Relaxed structures: Fm-3m RbI(110) on P-3m1 SnSe2(0001)

4 cells of RbI(110) on 12 of SnSe2(0001), with [001] along [11-20]; the film is strained by +4.8% and −3.7% in the plane and +0.7% along its normal. The learned potential PET-MAD placed the film on the substrate, for up to three pairs of terminations. DFT then relaxed up to 6 Å on each side of the interface, with the rest of the substrate held and the rest of the film rigid, and the same atoms of each slab alone.

The interface (28 I, 28 Rb, 96 Se and 48 Sn atoms), relaxed in r2SCAN+rVV10:
200
Lattice="-7.669 0 0 0 -19.9247 0 0 0 53.76" pbc="T T F"
Se -5.744 -18.812 6.572
Se -1.91 -18.812 6.572
Se -7.662 -15.492 6.572
Se -3.827 -15.492 6.572
Se -5.744 -12.171 6.572
Se -1.91 -12.171 6.572
Se -7.662 -8.85 6.572
Se -3.827 -8.85 6.572
Se -5.744 -5.529 6.572
Se -1.91 -5.529 6.572
Se -7.662 -2.209 6.572
Se -3.827 -2.209 6.572
Sn -7.661 -19.922 8.14
Sn -3.827 -19.922 8.14
Sn -5.744 -16.601 8.14
Sn -1.909 -16.601 8.14
Sn -7.661 -13.28 8.14
Sn -3.827 -13.28 8.14
Sn -5.744 -9.959 8.14
Sn -1.909 -9.959 8.14
Sn -7.661 -6.638 8.14
Sn -3.827 -6.638 8.14
Sn -5.744 -3.318 8.14
Sn -1.909 -3.318 8.14
Se -7.664 -17.708 9.713
Se -3.83 -17.708 9.713
Se -5.747 -14.387 9.713
Se -1.912 -14.387 9.713
Se -7.664 -11.066 9.713
Se -3.83 -11.066 9.713
Se -5.747 -7.746 9.713
Se -1.912 -7.746 9.713
Se -7.664 -4.425 9.713
Se -3.83 -4.425 9.713
Se -5.747 -1.104 9.713
Se -1.912 -1.104 9.713
Se -5.752 -18.818 12.746
Se -1.917 -18.818 12.746
Se -3.834 -15.497 12.746
Se 0 -15.497 12.746
Se -5.752 -12.176 12.746
Se -1.917 -12.176 12.746
Se -3.834 -8.855 12.746
Se 0 -8.855 12.746
Se -5.752 -5.535 12.746
Se -1.917 -5.535 12.746
Se -3.834 -2.214 12.746
Se 0 -2.214 12.746
Sn -5.752 -16.604 14.322
Sn -1.917 -16.604 14.322
Sn -3.834 -13.283 14.322
Sn 0 -13.283 14.322
Sn -5.752 -9.962 14.322
Sn -1.917 -9.962 14.322
Sn -3.834 -6.642 14.322
Sn 0 -6.642 14.322
Sn -5.752 -3.321 14.322
Sn -1.917 -3.321 14.322
Sn -3.834 0 14.322
Sn 0 0 14.322
Se -3.834 -17.711 15.897
Se 0 -17.711 15.897
Se -5.752 -14.39 15.897
Se -1.917 -14.39 15.897
Se -3.834 -11.069 15.897
Se 0 -11.069 15.897
Se -5.752 -7.749 15.897
Se -1.917 -7.749 15.897
Se -3.834 -4.428 15.897
Se 0 -4.428 15.897
Se -5.752 -1.107 15.897
Se -1.917 -1.107 15.897
Se -5.752 -18.818 18.967
Se -1.917 -18.818 18.967
Se -3.834 -15.497 18.967
Se 0 -15.497 18.967
Se -5.752 -12.176 18.967
Se -1.917 -12.176 18.967
Se -3.834 -8.855 18.967
Se 0 -8.855 18.967
Se -5.752 -5.535 18.967
Se -1.917 -5.535 18.967
Se -3.834 -2.214 18.967
Se 0 -2.214 18.967
Sn -5.752 -16.604 20.542
Sn -1.917 -16.604 20.542
Sn -3.834 -13.283 20.542
Sn 0 -13.283 20.542
Sn -5.752 -9.962 20.542
Sn -1.917 -9.962 20.542
Sn -3.834 -6.642 20.542
Sn 0 -6.642 20.542
Sn -5.752 -3.321 20.542
Sn -1.917 -3.321 20.542
Sn -3.834 0 20.542
Sn 0 0 20.542
Se -3.834 -17.711 22.118
Se 0 -17.711 22.118
Se -5.752 -14.39 22.118
Se -1.917 -14.39 22.118
Se -3.834 -11.069 22.118
Se 0 -11.069 22.118
Se -5.752 -7.749 22.118
Se -1.917 -7.749 22.118
Se -3.834 -4.428 22.118
Se 0 -4.428 22.118
Se -5.752 -1.107 22.118
Se -1.917 -1.107 22.118
Se -5.754 -12.202 25.117
Se -3.845 -2.239 25.116
Se -5.78 -18.821 25.188
Se -1.919 -18.799 25.203
Se -3.847 -15.561 25.171
Se -0.029 -15.499 25.195
Se -1.905 -12.126 25.164
Se -3.818 -8.856 25.188
Se -0.01 -8.838 25.203
Se -5.753 -5.599 25.172
Se -1.901 -5.534 25.195
Se -0.023 -2.164 25.164
Sn -3.84 -13.301 26.676
Sn -0.014 -13.266 26.721
Sn -5.745 -9.989 26.708
Sn -5.759 -3.339 26.677
Sn -1.917 -3.302 26.721
Sn -3.853 -0.028 26.708
Sn -0.023 -19.903 26.801
Sn -5.777 -16.615 26.768
Sn -1.931 -16.595 26.802
Sn -1.907 -9.94 26.802
Sn -3.821 -6.65 26.769
Sn -0.001 -6.634 26.802
Se -5.756 -14.37 28.295
Se -1.98 -14.34 28.312
Se -7.612 -11.091 28.323
Se -3.854 -11.085 28.303
Se -7.62 -4.379 28.312
Se -3.845 -4.405 28.297
Se -5.746 -1.122 28.303
Se -1.986 -1.129 28.324
Se -3.86 -17.723 28.357
Se -0.008 -17.703 28.377
Se -5.739 -7.759 28.355
Se -1.924 -7.741 28.378
Rb -4.327 -15.278 31.461
I -0.475 -15.301 31.516
Rb -5.298 -10.256 31.473
I -1.488 -10.238 31.521
Rb -5.307 -5.312 31.456
I -1.49 -5.335 31.512
Rb -4.332 -0.293 31.479
I -0.47 -0.274 31.526
I -4.517 -17.744 34.047
I -4.815 -12.769 34.006
Rb -0.98 -12.769 34.024
I -5.117 -7.781 34.043
I -4.821 -2.809 34.008
Rb -0.985 -2.808 34.024
Rb -0.688 -17.746 34.084
Rb -1.276 -7.784 34.08
Rb -4.818 -15.257 36.683
I -0.984 -15.257 36.683
Rb -4.818 -10.276 36.683
I -0.984 -10.276 36.683
Rb -4.818 -5.295 36.683
I -0.984 -5.295 36.683
Rb -4.818 -0.314 36.683
I -0.984 -0.314 36.683
I -4.818 -17.748 39.288
Rb -0.984 -17.748 39.288
I -4.818 -12.767 39.288
Rb -0.984 -12.767 39.288
I -4.818 -7.786 39.288
Rb -0.984 -7.786 39.288
I -4.818 -2.804 39.288
Rb -0.984 -2.804 39.288
Rb -4.818 -15.257 41.893
I -0.984 -15.257 41.893
Rb -4.818 -10.276 41.893
I -0.984 -10.276 41.893
Rb -4.818 -5.295 41.893
I -0.984 -5.295 41.893
Rb -4.818 -0.314 41.893
I -0.984 -0.314 41.893
I -4.817 -17.744 44.57
Rb -0.974 -17.748 44.572
I -4.817 -12.763 44.57
Rb -0.974 -12.767 44.572
I -4.817 -7.782 44.57
Rb -0.974 -7.786 44.572
I -4.817 -2.801 44.57
Rb -0.974 -2.804 44.572
Rb -4.817 -15.256 47.064
I -0.988 -15.252 47.145
Rb -4.817 -10.275 47.064
I -0.988 -10.271 47.145
Rb -4.817 -5.294 47.064
I -0.988 -5.29 47.145
Rb -4.817 -0.312 47.064
I -0.988 -0.308 47.145

The strained slab of Fm-3m RbI(110) alone (28 I and 28 Rb atoms), relaxed in r2SCAN+rVV10:
56
Lattice="-7.669 0 0 0 -19.9247 0 0 0 28.8" pbc="T T F"
I -1.003 -15.258 6.541
I -0.98 -10.274 6.537
I -0.986 -5.295 6.54
I -0.999 -0.313 6.537
Rb -4.833 -15.259 6.624
Rb -4.813 -10.276 6.623
Rb -4.818 -5.295 6.625
Rb -4.825 -0.317 6.622
Rb -0.99 -17.755 9.108
I -4.826 -17.748 9.125
I -4.818 -12.765 9.127
Rb -0.982 -12.771 9.108
I -4.81 -7.785 9.126
Rb -0.973 -7.792 9.107
I -4.818 -2.803 9.128
Rb -0.982 -2.809 9.108
Rb -4.82 -15.261 11.801
I -0.985 -15.261 11.801
Rb -4.82 -10.28 11.801
I -0.985 -10.28 11.801
Rb -4.82 -5.299 11.801
I -0.985 -5.299 11.801
Rb -4.82 -0.318 11.801
I -0.985 -0.318 11.801
I -4.82 -17.752 14.406
Rb -0.985 -17.752 14.406
I -4.82 -12.77 14.406
Rb -0.985 -12.77 14.406
I -4.82 -7.789 14.406
Rb -0.985 -7.789 14.406
I -4.82 -2.808 14.406
Rb -0.985 -2.808 14.406
Rb -4.82 -15.261 17.011
I -0.985 -15.261 17.011
Rb -4.82 -10.28 17.011
I -0.985 -10.28 17.011
Rb -4.82 -5.299 17.011
I -0.985 -5.299 17.011
Rb -4.82 -0.318 17.011
I -0.985 -0.318 17.011
Rb -0.976 -17.752 19.69
I -4.819 -17.748 19.688
I -4.819 -12.767 19.688
Rb -0.976 -12.77 19.69
I -4.819 -7.786 19.688
Rb -0.976 -7.789 19.69
I -4.819 -2.805 19.688
Rb -0.976 -2.808 19.69
Rb -4.819 -15.26 22.182
Rb -4.819 -10.278 22.182
Rb -4.819 -5.297 22.182
Rb -4.819 -0.316 22.182
I -0.989 -15.256 22.263
I -0.989 -10.274 22.263
I -0.989 -5.293 22.263
I -0.989 -0.312 22.263
